Relaxed surfaces of ReRbO4 (I41/a)

Miller indices refer to the conventional cell with roughly a = 5.9 Å, c = 13.0 Å. A slab's termination, or an adsorbate's site, needn't be the most stable one. Unless it was free, the lattice is the bulk crystal's, which may come from another functional.

A (001) slab (16 O, 4 Rb and 4 Re atoms), relaxed in r2SCAN:
24
Lattice="5.8906 0 0 0 5.8906 0 0 0 27.6232" pbc="T T F"
O 4.699 3.676 8.033
O 1.191 5.16 8.033
Rb 2.945 1.473 8.915
Re 0 4.418 9.033
O 0.757 3.188 10
O 5.134 5.648 10
O 3.644 3.173 11.172
O 2.247 5.663 11.172
Rb 0 1.473 12.217
Re 2.945 4.418 12.152
O 1.711 3.729 13.148
O 4.18 5.107 13.148
O 1.711 0.784 14.475
O 4.18 2.162 14.475
Rb 0 4.418 15.406
Re 2.945 1.473 15.471
O 3.644 0.227 16.451
O 2.247 2.718 16.451
O 0.757 0.243 17.624
O 5.134 2.703 17.624
Re 0 1.473 18.59
Rb 2.945 4.418 18.708
O 4.699 0.731 19.59
O 1.191 2.214 19.59

A (101) slab (16 O, 4 Rb and 4 Re atoms), relaxed in r2SCAN:
24
Lattice="5.8906 0 0 -2.9453 7.1337 0 0 0 25.289" pbc="T T F"
O -0.382 2.464 8.147
Rb 1.43 0.248 8.159
O 3.801 4.662 8.526
O 0.822 5.898 9.071
Re 4.396 3.207 9.237
O 3.07 2.118 9.501
O 5.666 0.28 10.471
Re 1.474 6.219 10.634
O -0.72 3.558 10.747
O 2.153 4.784 11.324
O 0.207 6.81 11.657
Rb 1.47 2.047 12.036
Rb -1.47 4.924 13.253
O 5.683 0.161 13.632
O 3.737 2.187 13.965
O 0.72 3.413 14.542
Re 4.417 0.752 14.655
O 0.225 6.692 14.817
O 2.821 4.854 15.788
Re 1.495 3.764 16.052
O 5.069 1.073 16.218
O 2.089 2.31 16.763
O 0.382 4.507 17.142
Rb -1.43 6.723 17.13

A (112) slab (24 O, 6 Rb and 6 Re atoms), relaxed in r2SCAN:
36
Lattice="7.7179 0 0 0 8.3306 0 0 0 26.2801" pbc="T T F"
O 1.77 0.732 7.987
O 5.245 0.292 8.82
O 7.424 6.874 9.128
O 4.803 5.876 9.377
Re 1.905 1.118 9.644
Rb 5.694 3.044 9.666
Rb 2.001 5.356 9.717
Re 5.831 7.247 9.674
O 2.928 2.516 9.807
O 0.332 1.528 10.26
O 2.549 8.088 10.513
O 7.288 4.76 11.428
O 5.856 7.606 11.371
O 2.928 4.524 12.3
O 5.112 2.762 12.538
O 2.5 1.806 12.983
Rb 7.404 0.997 13.116
Re 7.388 5.166 13.109
Re 3.552 3.165 13.171
Rb 3.536 7.334 13.164
O 0.722 6.524 13.298
O 5.828 5.569 13.742
O 0.294 3.807 13.98
O 5.084 0.725 14.909
O 3.651 3.571 14.852
O 0.672 0.242 15.767
O 2.89 6.803 16.02
O 0.294 5.814 16.473
Re 5.109 1.084 16.606
Rb 1.22 2.975 16.564
Rb 5.245 5.287 16.614
Re 1.317 7.213 16.636
O 6.137 2.455 16.903
O 3.516 1.457 17.152
O 5.695 8.039 17.46
O 1.452 7.598 18.293

A (114) slab (40 O, 10 Rb and 10 Re atoms), relaxed in r2SCAN:
60
Lattice="8.3306 0 0 4.1653 10.5648 0 0 0 29.4646" pbc="T T F"
O 3.768 1.924 8.091
O 6.541 1.488 8.405
O 3.332 6.193 8.633
Rb 1.016 1.96 8.98
Re 5.147 2.259 9.073
O 5.429 3.961 9.143
Re 2.984 5.764 10.247
O 2.526 4.086 10.312
Rb 7.136 5.815 10.379
O 3.925 9.191 10.523
O 4.854 1.626 10.667
O 9.951 6.707 10.772
O 6.631 8.558 10.995
O 7.715 2.984 11.175
O 4.366 6.07 11.259
O 1.489 0.588 11.492
Rb 9.465 9.434 11.514
Re 5.267 9.464 11.564
Re 7.31 2.521 12.795
Rb 3.135 2.553 12.811
O 6.949 0.83 12.875
O 7.955 5.882 13.128
O 4.859 8.974 13.175
O 5.934 3.43 13.317
O 2.355 5.257 13.585
O 7.696 10.242 13.707
O 8.658 2.846 13.828
O 9.743 7.87 14.039
Rb 5.153 6.159 14.081
Re 9.335 6.19 14.127
Re 7.326 9.793 15.337
O 6.918 8.113 15.425
Rb 11.508 9.824 15.383
O 3.838 2.573 15.637
O 8.965 5.741 15.757
O 1.81 0.162 15.88
O 6.562 1.989 16.148
O 3.472 7.009 16.29
O 8.706 10.101 16.337
O 5.547 4.588 16.59
Re 5.186 2.898 16.67
Rb 9.361 2.865 16.653
Re 3.064 6.519 17.9
O 2.676 4.831 17.972
Rb 7.196 6.55 17.951
O 3.965 9.913 18.206
O 4.781 2.435 18.289
O 10.03 7.425 18.469
O 6.711 9.276 18.693
O 7.641 3.793 18.798
O 4.406 6.792 18.942
Rb 9.525 10.169 19.086
O 1.639 1.333 19.153
Re 5.346 10.219 19.217
O 7.067 1.457 20.322
Re 7.348 3.16 20.392
Rb 3.15 3.459 20.484
O 4.999 9.791 20.832
O 5.955 3.93 21.059
O 8.728 3.495 21.374
